Relaxed structures from a DFT study of the reaction O-H* + AlCl3 → O-AlCl2* + HCl (first ligand exchange) on hydroxylated hexagonal La2O3(0001), with 10.0 OH per nm²

They can include metastable forms and reference structures, such as a clean host or a free molecule. Learned potentials proposed many of the starting structures, and made any amorphous part.

A slab (AlCl3H12La36O60), relaxed in r2SCAN+rVV10 with the first 45 atoms held:
112
Lattice="11.7859 0 0 -5.893 10.2069 0 0 0 27.5" pbc="T T F"
O 1.963 1.134 6
O 5.891 1.134 6
O 9.82 1.134 6
O -0.001 4.536 6
O 3.927 4.536 6
O 7.856 4.536 6
O -1.966 7.938 6
O 1.963 7.938 6
O 5.891 7.938 6
La -0.001 2.267 6.603
La 3.928 2.267 6.603
La 7.856 2.267 6.603
La -1.965 5.67 6.603
La 1.963 5.67 6.603
La 5.892 5.67 6.603
La -3.93 9.072 6.603
La -0.001 9.072 6.603
La 3.928 9.072 6.603
O 3.926 0 8.106
O 7.855 0 8.106
O 11.784 0 8.106
O 1.962 3.402 8.106
O 5.891 3.402 8.106
O 9.82 3.402 8.106
O -0.002 6.805 8.106
O 3.926 6.805 8.106
O 7.855 6.805 8.106
La 1.96 1.131 9.585
La 5.888 1.131 9.585
La 9.817 1.131 9.585
La -0.005 4.533 9.585
La 3.924 4.533 9.585
La 7.853 4.533 9.585
La -1.969 7.936 9.585
La 1.96 7.936 9.585
La 5.888 7.936 9.585
O -0.004 2.265 10.241
O 3.924 2.265 10.241
O 7.853 2.265 10.241
O -1.968 5.668 10.241
O 1.96 5.668 10.241
O 5.889 5.668 10.241
O -3.933 9.07 10.241
O -0.004 9.07 10.241
O 3.924 9.07 10.241
O 5.888 1.039 12.038
O 1.886 1.167 12.044
O 9.892 1.169 12.044
O 5.888 7.932 11.969
O 3.983 4.583 12.084
O 7.792 4.582 12.082
O -1.941 7.888 12.126
O 1.934 7.889 12.126
O -0.003 4.567 12.255
La 3.909 2.229 12.669
La 7.867 2.229 12.669
La 5.889 5.78 12.745
La -0.004 9.049 12.655
La -0.004 2.254 12.786
La -2.062 5.634 12.76
La 2.053 5.635 12.761
La -3.984 9.092 12.762
La 3.976 9.095 12.762
O 5.887 2.86 14.143
O 2.563 3.218 14.34
O 9.21 3.225 14.339
O -4.048 7.243 14.34
O 4.035 7.258 14.344
O 5.897 9.847 14.278
O 3.644 0.214 14.409
O 8.133 0.222 14.406
H 5.886 3.718 14.646
O -0.001 8.634 14.989
O -1.716 5.809 15.133
O 1.711 5.804 15.138
O -0.009 2.367 15.288
O 5.884 5.215 15.253
La 5.887 0.82 15.595
La 2.026 1.375 15.773
La 9.74 1.385 15.779
La 5.888 7.837 15.777
La 3.713 4.625 15.899
La 8.061 4.636 15.892
La -2.053 7.95 15.933
La 2.052 7.947 15.934
La -0.006 4.613 16.171
O 4.27 2.33 16.704
O 7.497 2.345 16.699
O -4.105 9.432 16.927
O 4.104 9.435 16.926
O -0.007 6.906 17.242
O 3.871 6.616 17.261
O 7.914 6.619 17.265
O -1.863 3.544 17.354
O 1.846 3.537 17.355
O 1.229 9.825 17.449
O -1.22 9.813 17.465
H 4.437 2.203 17.65
H 7.333 2.213 17.645
H -4.113 9.098 17.832
H 4.104 9.107 17.833
H -2.069 10.003 17.878
H 2.084 10.007 17.855
H -3.706 6.721 18.209
H 3.696 6.733 18.202
H -0.018 6.874 18.208
H 2.074 3.43 18.283
H 9.69 3.439 18.281
Al 0.016 9.459 18.816
Cl 5.915 1.27 19.722
Cl -1.626 8.248 19.798
Cl 1.696 8.251 19.754

A slab (AlCl3H12La36O60), relaxed in r2SCAN+rVV10 with the first 45 atoms held:
112
Lattice="11.7859 0 0 -5.893 10.2069 0 0 0 27.5" pbc="T T F"
O 1.963 1.134 6
O 5.891 1.134 6
O 9.82 1.134 6
O -0.001 4.536 6
O 3.927 4.536 6
O 7.856 4.536 6
O -1.966 7.938 6
O 1.963 7.938 6
O 5.891 7.938 6
La -0.001 2.267 6.603
La 3.928 2.267 6.603
La 7.856 2.267 6.603
La -1.965 5.67 6.603
La 1.963 5.67 6.603
La 5.892 5.67 6.603
La -3.93 9.072 6.603
La -0.001 9.072 6.603
La 3.928 9.072 6.603
O 3.926 0 8.106
O 7.855 0 8.106
O 11.784 0 8.106
O 1.962 3.402 8.106
O 5.891 3.402 8.106
O 9.82 3.402 8.106
O -0.002 6.805 8.106
O 3.926 6.805 8.106
O 7.855 6.805 8.106
La 1.96 1.131 9.585
La 5.888 1.131 9.585
La 9.817 1.131 9.585
La -0.005 4.533 9.585
La 3.924 4.533 9.585
La 7.853 4.533 9.585
La -1.969 7.936 9.585
La 1.96 7.936 9.585
La 5.888 7.936 9.585
O -0.004 2.265 10.241
O 3.924 2.265 10.241
O 7.853 2.265 10.241
O -1.968 5.668 10.241
O 1.96 5.668 10.241
O 5.889 5.668 10.241
O -3.933 9.07 10.241
O -0.004 9.07 10.241
O 3.924 9.07 10.241
O 5.879 1.043 12.036
O 1.894 1.166 12.043
O 9.885 1.171 12.039
O 5.887 7.928 11.955
O 3.97 4.569 12.092
O 7.783 4.577 12.082
O -1.919 7.891 12.127
O 1.932 7.908 12.122
O 0.013 4.555 12.274
La 3.9 2.227 12.673
La 7.87 2.23 12.679
La -2.049 5.626 12.728
La 5.877 5.778 12.726
La -3.986 9.089 12.743
La 0 9.062 12.66
La -0.013 2.231 12.821
La 2.056 5.659 12.77
La 3.991 9.103 12.759
O 5.868 2.834 14.172
O 5.965 9.86 14.178
O 9.251 3.261 14.311
O -4.025 7.177 14.318
O 4.047 7.245 14.284
O 2.515 3.197 14.354
O 3.649 0.171 14.454
O 8.096 0.314 14.45
H 5.88 3.702 14.659
O 0.017 8.689 15.029
O -1.65 5.883 15.079
O 5.856 5.207 15.232
O 1.747 5.834 15.156
O -0.06 2.326 15.367
La 5.919 0.832 15.644
La 5.87 7.8 15.731
La 1.985 1.338 15.781
La 8.08 4.728 15.783
La 9.661 1.451 15.9
La 3.699 4.605 15.89
La -2.066 7.993 15.855
La 2.045 7.988 16.016
La 0.004 4.626 16.129
O 7.423 2.501 16.687
O 4.179 9.367 16.713
O 4.224 2.241 16.757
O -4.167 9.385 16.838
O 3.921 6.58 17.247
O -1.934 3.754 17.316
O 7.934 6.665 17.263
O 0.027 6.874 17.262
O 1.849 3.548 17.371
O 1.222 9.855 17.488
H 7.469 2.438 17.648
H 4.26 2.263 17.719
H -4.091 8.969 17.702
H 4.212 9.323 17.676
O -1.266 9.527 17.759
H -0.238 9.505 17.784
H 9.678 3.511 18.229
H 8.001 6.537 18.214
H 3.812 6.792 18.181
H 0.042 7.05 18.208
H 1.995 3.49 18.32
H -1.513 10.037 18.539
Al 1.768 10.099 19.091
Cl 9.437 1.173 19.17
Cl 2.346 8.181 19.896
Cl 6.105 0.906 20.199

A slab (AlCl3H12La36O60), relaxed in r2SCAN+rVV10 with the first 45 atoms held:
112
Lattice="11.7859 0 0 -5.893 10.2069 0 0 0 27.5" pbc="T T F"
O 1.963 1.134 6
O 5.891 1.134 6
O 9.82 1.134 6
O -0.001 4.536 6
O 3.927 4.536 6
O 7.856 4.536 6
O -1.966 7.938 6
O 1.963 7.938 6
O 5.891 7.938 6
La -0.001 2.267 6.603
La 3.928 2.267 6.603
La 7.856 2.267 6.603
La -1.965 5.67 6.603
La 1.963 5.67 6.603
La 5.892 5.67 6.603
La -3.93 9.072 6.603
La -0.001 9.072 6.603
La 3.928 9.072 6.603
O 3.926 0 8.106
O 7.855 0 8.106
O 11.784 0 8.106
O 1.962 3.402 8.106
O 5.891 3.402 8.106
O 9.82 3.402 8.106
O -0.002 6.805 8.106
O 3.926 6.805 8.106
O 7.855 6.805 8.106
La 1.96 1.131 9.585
La 5.888 1.131 9.585
La 9.817 1.131 9.585
La -0.005 4.533 9.585
La 3.924 4.533 9.585
La 7.853 4.533 9.585
La -1.969 7.936 9.585
La 1.96 7.936 9.585
La 5.888 7.936 9.585
O -0.004 2.265 10.241
O 3.924 2.265 10.241
O 7.853 2.265 10.241
O -1.968 5.668 10.241
O 1.96 5.668 10.241
O 5.889 5.668 10.241
O -3.933 9.07 10.241
O -0.004 9.07 10.241
O 3.924 9.07 10.241
O 5.886 7.926 11.949
O 5.867 1.057 12.018
O 1.898 1.156 12.034
O 9.878 1.177 12.037
O 3.975 4.556 12.11
O 7.774 4.558 12.073
O -1.886 7.877 12.112
O 1.945 7.935 12.132
O -0.005 4.563 12.326
La 3.891 2.222 12.686
La 7.85 2.216 12.713
La -2.085 5.639 12.748
La 2.057 5.67 12.743
La 5.887 5.776 12.729
La -3.946 9.053 12.706
La 0.003 9.09 12.692
La 4.003 9.113 12.749
La -0.009 2.233 12.779
O 5.807 2.757 14.241
O -5.667 9.832 14.205
O 2.403 3.191 14.35
O -3.992 7.094 14.268
O 4.068 7.273 14.275
O 3.632 0.07 14.381
O 8.138 0.294 14.422
O 9.199 3.296 14.362
H 5.885 3.637 14.691
O 1.77 5.842 15.092
O -1.592 5.902 15.124
O 0.054 8.704 15.067
O 5.854 5.185 15.222
O -0.144 2.275 15.306
La 1.851 1.145 15.617
La 5.917 7.767 15.732
La 5.835 0.804 15.848
La 8.087 4.753 15.842
La 0.014 4.536 15.9
La 3.698 4.591 15.853
La -2.048 8.05 15.871
La 2.149 8.031 15.912
La 9.55 1.441 15.965
O 3.885 2.277 16.747
O 4.398 9.451 16.691
O 7.307 2.596 16.762
O -4.127 9.27 16.782
O 4.002 6.657 17.173
O -1.865 3.684 17.31
O -3.763 6.621 17.317
O 1.737 10.043 17.335
O 0.593 6.703 17.446
O -1.204 9.647 17.526
H 4.102 9.318 17.599
H 3.942 2.261 17.713
H 7.423 2.438 17.706
H -4.114 9.141 17.734
O 1.858 4.526 17.77
H 1.461 5.482 17.819
H 3.934 6.569 18.128
H 1.198 9.88 18.118
H -1.788 10.051 18.174
H -1.814 3.734 18.269
H -3.736 6.661 18.276
H 0.224 7.051 18.264
Cl 0.875 1.641 18.576
Al 1.732 3.552 19.216
Cl 3.714 3.157 19.94
Cl 0.402 4.483 20.582

A slab (AlCl3H12La36O60), relaxed in r2SCAN+rVV10 with the first 45 atoms held:
112
Lattice="11.7859 0 0 -5.893 10.2069 0 0 0 27.5" pbc="T T F"
O 1.963 1.134 6
O 5.892 1.134 6
O 9.82 1.134 6
O -0.001 4.536 6
O 3.927 4.536 6
O 7.856 4.536 6
O -1.966 7.938 6
O 1.963 7.938 6
O 5.892 7.938 6
La -0.001 2.267 6.603
La 3.928 2.267 6.603
La 7.856 2.267 6.603
La -1.965 5.67 6.603
La 1.963 5.67 6.603
La 5.892 5.67 6.603
La -3.93 9.072 6.603
La -0.001 9.072 6.603
La 3.928 9.072 6.603
O 3.926 0 8.106
O 7.855 0 8.106
O 11.784 0 8.106
O 1.962 3.402 8.106
O 5.891 3.402 8.106
O 9.82 3.402 8.106
O -0.002 6.805 8.106
O 3.926 6.805 8.106
O 7.855 6.805 8.106
La 1.96 1.131 9.585
La 5.888 1.131 9.585
La 9.817 1.131 9.585
La -0.005 4.533 9.585
La 3.924 4.533 9.585
La 7.853 4.533 9.585
La -1.969 7.936 9.585
La 1.96 7.936 9.585
La 5.888 7.936 9.585
O -0.004 2.265 10.241
O 3.924 2.265 10.241
O 7.853 2.265 10.241
O -1.968 5.668 10.241
O 1.96 5.668 10.241
O 5.889 5.668 10.241
O -3.933 9.07 10.241
O -0.004 9.07 10.241
O 3.924 9.07 10.241
O 5.889 1.045 12.033
O 1.892 1.167 12.039
O 9.882 1.168 12.041
O 5.887 7.927 11.953
O 3.981 4.571 12.085
O 7.792 4.572 12.087
O -1.926 7.897 12.123
O 1.923 7.906 12.13
O 0.001 4.556 12.269
La 3.902 2.225 12.671
La 7.874 2.228 12.681
La -2.053 5.638 12.743
La 2.052 5.645 12.746
La 5.886 5.778 12.726
La -3.989 9.092 12.75
La -0.008 9.065 12.662
La -0.007 2.23 12.82
La 3.991 9.1 12.754
O 5.877 2.829 14.175
O 5.924 9.859 14.17
O 2.512 3.22 14.332
O 9.261 3.247 14.321
O -4.041 7.195 14.311
O 4.032 7.221 14.29
O 3.667 0.231 14.431
O 8.113 0.267 14.477
H 5.884 3.696 14.662
O 0.008 8.707 15.036
O -1.679 5.88 15.108
O 1.709 5.852 15.119
O 5.878 5.206 15.232
O -0.02 2.328 15.362
La 5.88 0.841 15.657
La 5.883 7.8 15.733
La 2.036 1.379 15.805
La 3.699 4.656 15.849
La 8.085 4.7 15.811
La 9.707 1.425 15.873
La -2.051 8.012 15.93
La 2.062 7.981 15.93
La -0.001 4.63 16.123
O 4.263 2.37 16.718
O 7.467 2.413 16.708
O 4.133 9.351 16.728
O -4.24 9.406 16.814
O 3.9 6.587 17.239
O -1.918 3.721 17.325
O 7.921 6.658 17.264
O 0.036 6.875 17.262
O 1.854 3.573 17.362
O -1.273 9.735 17.515
H 4.261 2.315 17.679
H 7.568 2.36 17.665
H -4.105 9.112 17.72
H 4.197 9.262 17.686
H 0.213 9.555 17.749
O 1.23 9.71 17.69
H 9.705 3.494 18.244
H 7.93 6.576 18.222
H 3.776 6.809 18.169
H 0.071 7.062 18.205
H 2.004 3.572 18.311
H -1.555 10.106 18.356
Cl 9.396 1.165 19.208
Al 1.848 9.96 19.305
Cl 2.636 8.09 20.009
Cl 6.164 0.57 20.487

A slab (AlCl2H11La36O60), relaxed in r2SCAN+rVV10 with the first 45 atoms held:
110
Lattice="11.7859 0 0 -5.893 10.2069 0 0 0 27.5" pbc="T T F"
O 1.963 1.134 6
O 5.891 1.134 6
O 9.82 1.134 6
O -0.001 4.536 6
O 3.927 4.536 6
O 7.856 4.536 6
O -1.966 7.938 6
O 1.963 7.938 6
O 5.891 7.938 6
La -0.001 2.267 6.603
La 3.928 2.267 6.603
La 7.856 2.267 6.603
La -1.965 5.67 6.603
La 1.963 5.67 6.603
La 5.892 5.67 6.603
La -3.93 9.072 6.603
La -0.001 9.072 6.603
La 3.928 9.072 6.603
O 3.926 0 8.106
O 7.855 0 8.106
O 11.784 0 8.106
O 1.962 3.402 8.106
O 5.891 3.402 8.106
O 9.82 3.402 8.106
O -0.002 6.805 8.106
O 3.926 6.805 8.106
O 7.855 6.805 8.106
La 1.96 1.131 9.585
La 5.888 1.131 9.585
La 9.817 1.131 9.585
La -0.005 4.533 9.585
La 3.924 4.533 9.585
La 7.853 4.533 9.585
La -1.969 7.936 9.585
La 1.96 7.936 9.585
La 5.888 7.936 9.585
O -0.004 2.265 10.241
O 3.924 2.265 10.241
O 7.853 2.265 10.241
O -1.968 5.668 10.241
O 1.96 5.668 10.241
O 5.889 5.668 10.241
O -3.933 9.07 10.241
O -0.004 9.07 10.241
O 3.924 9.07 10.241
O 5.896 1.035 12.01
O 9.882 1.169 12.037
O 5.895 7.954 11.963
O 1.888 1.165 12.055
O 4.009 4.562 12.086
O 7.79 4.581 12.101
O -1.954 7.896 12.134
O 1.91 7.886 12.144
O -0.007 4.565 12.239
La 3.927 2.208 12.679
La 7.864 2.225 12.678
La 2.063 5.618 12.727
La -0.019 9.063 12.667
La 3.967 9.094 12.74
La -0.009 2.257 12.786
La -2.055 5.629 12.761
La 5.888 5.805 12.754
La -3.99 9.095 12.771
O 5.9 2.735 14.228
O 2.577 3.219 14.321
O 9.272 3.227 14.292
O 4.055 7.198 14.281
O 5.777 9.892 14.293
O 3.65 0.216 14.445
O 8.139 0.157 14.418
O -4.09 7.316 14.378
H 5.908 3.631 14.662
O -0.023 8.68 15.023
O 1.7 5.816 15.074
O -1.74 5.854 15.14
O 5.918 5.151 15.201
O 0.051 2.383 15.295
La 9.835 1.314 15.722
La 5.921 0.774 15.754
La 2.066 1.4 15.798
La 3.732 4.642 15.823
La 5.838 7.87 15.81
La 2.067 7.951 15.805
La 8.094 4.607 15.875
La -2.077 8.003 15.977
La -0.005 4.64 16.149
O 7.59 2.27 16.722
O 4.297 2.352 16.741
O -4.193 9.448 16.888
O 4.03 9.429 16.978
O 3.9 6.586 17.163
O 0.051 6.866 17.244
O 1.886 3.569 17.348
O -1.869 3.664 17.32
O 7.864 6.633 17.266
O -1.145 9.712 17.573
H 7.777 2.163 17.663
H 4.235 2.356 17.701
O 1.5 9.578 17.739
H -4.192 9.162 17.807
H 3.843 6.822 18.099
H 0.595 9.49 18.102
H 9.785 3.274 18.19
H 7.856 6.569 18.226
H 0.095 7.135 18.166
H -1.735 10.135 18.201
H 2.008 3.605 18.3
Al 3.124 9.599 18.439
Cl 9.373 1.307 19.407
Cl 3.358 8.078 19.946

A slab (AlCl2H11La36O60), relaxed in r2SCAN+rVV10 with the first 45 atoms held:
110
Lattice="11.7859 0 0 -5.893 10.2069 0 0 0 27.5" pbc="T T F"
O 1.963 1.134 6
O 5.891 1.134 6
O 9.82 1.134 6
O -0.001 4.536 6
O 3.927 4.536 6
O 7.856 4.536 6
O -1.966 7.938 6
O 1.963 7.938 6
O 5.891 7.938 6
La -0.001 2.267 6.603
La 3.928 2.267 6.603
La 7.856 2.267 6.603
La -1.965 5.67 6.603
La 1.963 5.67 6.603
La 5.892 5.67 6.603
La -3.93 9.072 6.603
La -0.001 9.072 6.603
La 3.928 9.072 6.603
O 3.926 0 8.106
O 7.855 0 8.106
O 11.784 0 8.106
O 1.962 3.402 8.106
O 5.891 3.402 8.106
O 9.82 3.402 8.106
O -0.002 6.805 8.106
O 3.926 6.805 8.106
O 7.855 6.805 8.106
La 1.96 1.131 9.585
La 5.888 1.131 9.585
La 9.817 1.131 9.585
La -0.005 4.533 9.585
La 3.924 4.533 9.585
La 7.853 4.533 9.585
La -1.969 7.936 9.585
La 1.96 7.936 9.585
La 5.888 7.936 9.585
O -0.004 2.265 10.241
O 3.924 2.265 10.241
O 7.853 2.265 10.241
O -1.968 5.668 10.241
O 1.96 5.668 10.241
O 5.889 5.668 10.241
O -3.933 9.07 10.241
O -0.004 9.07 10.241
O 3.924 9.07 10.241
O 5.904 1.045 12.032
O 1.88 1.178 12.041
O 9.889 1.154 12.045
O 5.893 7.928 11.967
O 3.997 4.585 12.071
O 7.816 4.577 12.105
O -1.958 7.906 12.119
O 1.902 7.88 12.115
O -0.013 4.558 12.278
La -0.016 9.061 12.649
La 3.913 2.233 12.674
La 7.886 2.224 12.673
La 2.054 5.633 12.747
La 5.892 5.773 12.733
La -0.004 2.242 12.819
La -2.049 5.653 12.77
La -3.998 9.116 12.752
La 3.95 9.069 12.752
O 5.928 2.845 14.144
O 2.59 3.279 14.336
O 4.021 7.128 14.311
O 5.716 9.832 14.25
O 8.12 0.142 14.437
O 3.668 0.3 14.37
O 9.298 3.165 14.351
O -4.035 7.346 14.355
H 5.914 3.696 14.656
O -0.052 8.653 14.997
O 1.645 5.873 15.11
O 5.965 5.217 15.237
O -1.762 5.793 15.158
O 0.122 2.309 15.348
La 5.878 0.811 15.608
La 9.861 1.28 15.737
La 5.88 7.832 15.741
La 3.73 4.752 15.794
La 2.219 1.439 15.916
La 8.105 4.557 15.912
La 1.963 7.983 15.936
La -2.108 7.999 15.958
La 0.002 4.591 16.132
O 4.426 2.55 16.646
O 7.608 2.186 16.726
O -4.362 9.465 16.81
O 3.964 9.402 16.942
O 7.905 6.61 17.26
O 3.867 6.677 17.313
O -0.023 6.875 17.252
O -1.524 9.969 17.3
O -1.816 3.518 17.372
O 1.934 3.652 17.361
H 4.517 2.388 17.596
H 7.423 2.197 17.674
H 4.051 8.84 17.719
H -4.031 9.33 17.705
O 1.105 9.641 17.803
H -3.848 6.676 18.219
H -0.077 7.007 18.206
H 1.902 10.05 18.153
H 9.779 3.365 18.301
H 2.179 3.618 18.289
H 3.845 6.51 18.259
Al -0.466 9.867 18.638
Cl 5.67 1.601 19.623
Cl -0.929 8.344 20.077

A slab (AlCl2H11La36O60), relaxed in r2SCAN+rVV10 with the first 45 atoms held:
110
Lattice="11.7859 0 0 -5.893 10.2069 0 0 0 27.5" pbc="T T F"
O 1.963 1.134 6
O 5.891 1.134 6
O 9.82 1.134 6
O -0.001 4.536 6
O 3.927 4.536 6
O 7.856 4.536 6
O -1.966 7.938 6
O 1.963 7.938 6
O 5.891 7.938 6
La -0.001 2.267 6.603
La 3.928 2.267 6.603
La 7.856 2.267 6.603
La -1.965 5.67 6.603
La 1.963 5.67 6.603
La 5.892 5.67 6.603
La -3.93 9.072 6.603
La -0.001 9.072 6.603
La 3.928 9.072 6.603
O 3.926 0 8.106
O 7.855 0 8.106
O 11.784 0 8.106
O 1.962 3.402 8.106
O 5.891 3.402 8.106
O 9.82 3.402 8.106
O -0.002 6.805 8.106
O 3.926 6.805 8.106
O 7.855 6.805 8.106
La 1.96 1.131 9.585
La 5.888 1.131 9.585
La 9.817 1.131 9.585
La -0.005 4.533 9.585
La 3.924 4.533 9.585
La 7.853 4.533 9.585
La -1.969 7.936 9.585
La 1.96 7.936 9.585
La 5.888 7.936 9.585
O -0.004 2.265 10.241
O 3.924 2.265 10.241
O 7.853 2.265 10.241
O -1.968 5.668 10.241
O 1.96 5.668 10.241
O 5.889 5.668 10.241
O -3.933 9.07 10.241
O -0.004 9.07 10.241
O 3.924 9.07 10.241
O 5.89 1.052 11.999
O 1.883 1.17 12.039
O 5.876 7.948 11.972
O 9.899 1.174 12.052
O 7.771 4.544 12.078
O 3.978 4.574 12.108
O -1.897 7.876 12.135
O 1.948 7.903 12.141
O -0.011 4.557 12.231
La 3.912 2.213 12.681
La 7.857 2.204 12.713
La -2.085 5.625 12.744
La 2.031 5.621 12.747
La 5.901 5.785 12.737
La -3.947 9.076 12.742
La 0.004 9.087 12.656
La 3.968 9.109 12.746
La 0 2.269 12.792
O 5.846 2.691 14.247
O -4.035 7.097 14.234
O 2.46 3.22 14.295
O 3.601 0.145 14.366
O 8.275 0.159 14.44
O 9.113 3.24 14.401
O 4.048 7.331 14.367
O -5.604 9.816 14.375
H 5.863 3.566 14.705
O 0.042 8.733 14.991
O -1.647 5.822 15.087
O 1.701 5.835 15.125
O 5.827 5.173 15.217
O -0.13 2.35 15.313
La 1.919 1.329 15.662
La 5.9 7.827 15.737
La 8.04 4.733 15.846
La -1.982 7.977 15.815
La 5.796 0.787 15.918
La 3.66 4.625 15.879
La 2.069 8.009 15.863
La 9.595 1.41 15.952
La -0.008 4.611 16.187
O 4.15 2.373 16.697
O 7.353 2.531 16.773
O -3.912 6.837 17.126
O 4.805 9.667 17.095
O 3.894 6.749 17.199
O 0.008 6.936 17.222
O 1.798 9.971 17.337
O 1.822 3.606 17.361
O -1.948 3.664 17.402
O -1.614 9.764 17.388
H 3.971 2.243 17.64
O -4.306 9.874 17.558
H 7.472 2.421 17.722
H 4.213 9.389 17.803
H -5.258 9.862 17.785
H -3.824 7.024 18.071
H -0.124 7.236 18.127
H 2.051 3.244 18.225
H 3.925 6.749 18.16
H 1.513 9.908 18.254
H -2.064 3.692 18.355
Al -2.846 9.859 18.576
Cl 3.121 1.515 19.704
Cl -2.903 8.182 19.933

A slab (AlCl2H11La36O60), relaxed in r2SCAN+rVV10 with the first 45 atoms held:
110
Lattice="11.7859 0 0 -5.893 10.2069 0 0 0 27.5" pbc="T T F"
O 1.963 1.134 6
O 5.892 1.134 6
O 9.82 1.134 6
O -0.001 4.536 6
O 3.927 4.536 6
O 7.856 4.536 6
O -1.966 7.938 6
O 1.963 7.938 6
O 5.892 7.938 6
La -0.001 2.267 6.603
La 3.928 2.267 6.603
La 7.856 2.267 6.603
La -1.965 5.67 6.603
La 1.963 5.67 6.603
La 5.892 5.67 6.603
La -3.93 9.072 6.603
La -0.001 9.072 6.603
La 3.928 9.072 6.603
O 3.926 0 8.106
O 7.855 0 8.106
O 11.784 0 8.106
O 1.962 3.402 8.106
O 5.891 3.402 8.106
O 9.82 3.402 8.106
O -0.002 6.805 8.106
O 3.926 6.805 8.106
O 7.855 6.805 8.106
La 1.96 1.131 9.585
La 5.888 1.131 9.585
La 9.817 1.131 9.585
La -0.005 4.533 9.585
La 3.924 4.533 9.585
La 7.853 4.533 9.585
La -1.969 7.936 9.585
La 1.96 7.936 9.585
La 5.888 7.936 9.585
O -0.004 2.265 10.241
O 3.924 2.265 10.241
O 7.853 2.265 10.241
O -1.968 5.668 10.241
O 1.96 5.668 10.241
O 5.889 5.668 10.241
O -3.933 9.07 10.241
O -0.004 9.07 10.241
O 3.924 9.07 10.241
O 5.873 1.045 12.03
O 1.887 1.155 12.046
O 9.896 1.177 12.041
O 5.886 7.928 11.966
O 3.963 4.576 12.103
O 7.782 4.586 12.072
O -1.912 7.882 12.116
O 1.948 7.905 12.122
O 0.004 4.559 12.274
La 0.008 9.061 12.649
La 3.891 2.224 12.672
La 7.865 2.233 12.674
La -2.061 5.634 12.747
La 5.883 5.774 12.734
La -0.006 2.243 12.816
La 2.042 5.652 12.769
La -3.961 9.071 12.752
La 3.99 9.113 12.753
O 5.852 2.842 14.144
O 6.047 9.831 14.248
O 2.483 3.171 14.349
O 9.19 3.275 14.335
O -4.027 7.139 14.318
O 4.032 7.33 14.347
O 3.654 0.148 14.438
O 8.108 0.294 14.372
H 5.867 3.691 14.657
O 0.037 8.654 14.996
O -1.656 5.87 15.111
O 5.82 5.215 15.241
O 1.748 5.797 15.157
O -0.124 2.314 15.347
La 5.9 0.808 15.611
La 1.924 1.291 15.738
La 5.896 7.833 15.741
La 8.05 4.747 15.8
La 9.568 1.437 15.908
La 3.675 4.567 15.906
La -1.983 7.982 15.935
La 2.092 8.001 15.957
La -0.01 4.596 16.138
O 7.362 2.539 16.646
O 4.174 2.196 16.724
O 4.345 9.462 16.807
O -3.983 9.407 16.94
O 3.871 6.613 17.259
O 7.923 6.672 17.313
O 0.011 6.88 17.254
O 1.503 9.953 17.311
O 1.814 3.526 17.371
O -1.938 3.647 17.363
H 7.271 2.376 17.596
H 4.362 2.208 17.671
H -4.069 8.873 17.736
H 4.008 9.328 17.7
O -1.132 9.646 17.795
H -1.927 10.064 18.139
H 3.842 6.676 18.218
H 0.061 7.011 18.209
H 2.008 3.372 18.299
H 9.602 3.608 18.291
H 7.964 6.53 18.263
Al 0.435 9.86 18.642
Cl 6.092 1.6 19.618
Cl 0.853 8.34 20.097

A slab (AlCl2H11La36O60), relaxed in r2SCAN+rVV10 with the first 45 atoms held:
110
Lattice="11.7859 0 0 -5.893 10.2069 0 0 0 27.5" pbc="T T F"
O 1.963 1.134 6
O 5.891 1.134 6
O 9.82 1.134 6
O -0.001 4.536 6
O 3.927 4.536 6
O 7.856 4.536 6
O -1.966 7.938 6
O 1.963 7.938 6
O 5.891 7.938 6
La -0.001 2.267 6.603
La 3.928 2.267 6.603
La 7.856 2.267 6.603
La -1.965 5.67 6.603
La 1.963 5.67 6.603
La 5.892 5.67 6.603
La -3.93 9.072 6.603
La -0.001 9.072 6.603
La 3.928 9.072 6.603
O 3.926 0 8.106
O 7.855 0 8.106
O 11.784 0 8.106
O 1.962 3.402 8.106
O 5.891 3.402 8.106
O 9.82 3.402 8.106
O -0.002 6.805 8.106
O 3.926 6.805 8.106
O 7.855 6.805 8.106
La 1.96 1.131 9.585
La 5.888 1.131 9.585
La 9.817 1.131 9.585
La -0.005 4.533 9.585
La 3.924 4.533 9.585
La 7.853 4.533 9.585
La -1.969 7.936 9.585
La 1.96 7.936 9.585
La 5.888 7.936 9.585
O -0.004 2.265 10.241
O 3.924 2.265 10.241
O 7.853 2.265 10.241
O -1.968 5.668 10.241
O 1.96 5.668 10.241
O 5.889 5.668 10.241
O -3.933 9.07 10.241
O -0.004 9.07 10.241
O 3.924 9.07 10.241
O 5.904 1.046 12.032
O 1.881 1.179 12.041
O 9.889 1.155 12.045
O 5.892 7.927 11.967
O 3.996 4.586 12.072
O 7.816 4.578 12.105
O -1.956 7.906 12.12
O 1.903 7.881 12.116
O -0.012 4.558 12.277
La -0.015 9.061 12.649
La 3.912 2.234 12.674
La 7.886 2.225 12.672
La 2.053 5.632 12.747
La 5.893 5.773 12.733
La -0.003 2.24 12.818
La -2.049 5.654 12.77
La -3.998 9.115 12.753
La 3.953 9.07 12.753
O 5.928 2.846 14.143
O 5.73 9.835 14.243
O 2.588 3.28 14.337
O 4.017 7.138 14.318
O 8.121 0.143 14.44
O 3.669 0.3 14.37
O 9.293 3.167 14.352
O -4.035 7.34 14.352
H 5.909 3.695 14.656
O -0.051 8.653 14.996
O 1.645 5.873 15.113
O 5.959 5.219 15.239
O -1.761 5.795 15.158
O 0.117 2.313 15.35
La 5.876 0.811 15.608
La 9.855 1.287 15.742
La 5.883 7.833 15.741
La 3.726 4.753 15.8
La 2.213 1.439 15.911
La 8.101 4.561 15.908
La 1.968 7.987 15.93
La -2.104 8 15.962
La 0 4.596 16.138
O 4.42 2.548 16.644
O 7.603 2.191 16.724
O -4.355 9.462 16.81
O 3.971 9.405 16.939
O 7.903 6.61 17.259
O 3.869 6.683 17.315
O -0.026 6.878 17.254
O -1.514 9.966 17.302
O -1.821 3.52 17.373
O 1.931 3.651 17.364
H 4.512 2.383 17.593
H 7.417 2.198 17.672
H 4.051 8.831 17.708
H -4.027 9.329 17.706
O 1.116 9.639 17.803
H -3.851 6.673 18.218
H -0.075 7.01 18.208
H 1.914 10.045 18.155
H 9.769 3.368 18.3
H 2.171 3.613 18.294
H 3.857 6.506 18.26
Al -0.455 9.867 18.639
Cl 5.678 1.604 19.62
Cl -0.922 8.35 20.082
